Relaxed crystal structures

MgThN2 (P3m1), relaxed in r2SCAN:
{"group": "P3m1", "cell": {"a": 3.667, "c": 5.582}, "sites": [["Th", "1a", 0, 0, 0], ["N", "1b", "1/3", "2/3", 0.2689], ["N", "1c", "2/3", "1/3", 0.8195], ["Mg", "1c", "2/3", "1/3", 0.4566]]}

SrMg2WN4 (I-42m), relaxed in r2SCAN:
{"group": "I-42m", "cell": {"a": 5.466, "c": 7.454}, "sites": [["W", "2a", 0, 0, 0], ["Sr", "2b", 0, 0, 0.5], ["Mg", "4d", 0, 0.5, 0.25], ["N", "8i", 0.1981, 0.1981, 0.1445]]}

Mg3ZrN3F (Pm-3m), relaxed in r2SCAN:
{"group": "Pm-3m", "cell": {"a": 4.43}, "sites": [["Zr", "1a", 0, 0, 0], ["Mg", "3c", 0, 0.5, 0.5], ["N", "3d", 0.5, 0, 0], ["F", "1b", 0.5, 0.5, 0.5]]}

MgThN2 (I41/amd), relaxed in r2SCAN:
{"group": "I4_1/amd", "origin": 2, "cell": {"a": 4.756, "c": 11.041}, "sites": [["Th", "4a", 0, 0.75, 0.125], ["Mg", "4b", 0, 0.25, 0.375], ["N", "8e", 0, 0.25, 0.1022]]}

Mg2ScTaN4 (I-4m2), relaxed in r2SCAN:
{"group": "I-4m2", "cell": {"a": 4.339, "c": 8.993}, "sites": [["Ta", "2a", 0, 0, 0], ["Sc", "2c", 0, 0.5, 0.25], ["Mg", "2b", 0, 0, 0.5], ["Mg", "2d", 0, 0.5, 0.75], ["N", "4e", 0, 0, 0.2297], ["N", "4f", 0, 0.5, 0.0024]]}

Mg3TiN3F (R3m), relaxed in r2SCAN:
{"group": "R3m", "cell": {"a": 6.071, "c": 7.452}, "sites": [["Ti", "3a", 0, 0, 0.017], ["F", "3a", 0, 0, 0.4953], ["N", "9b", 0.5042, 0.4958, 0.4885], ["Mg", "9b", 0.5011, 0.4989, -0.0043]]}

Mg2TaN3 (Cc), relaxed in r2SCAN:
{"group": "Cc", "cell": {"a": 5.391, "b": 9.217, "c": 5.352, "beta": 110.2}, "sites": [["Ta", "4a", 0.02, 0.0845, 0.27], ["Mg", "4a", 0.0141, 0.4164, 0.2419], ["Mg", "4a", 0.0058, 0.7456, 0.2421], ["N", "4a", 0.2512, 0.2464, 0.4841], ["N", "4a", 0.2742, 0.5772, 0.4818], ["N", "4a", 0.7373, 0.5757, -0.0071]]}
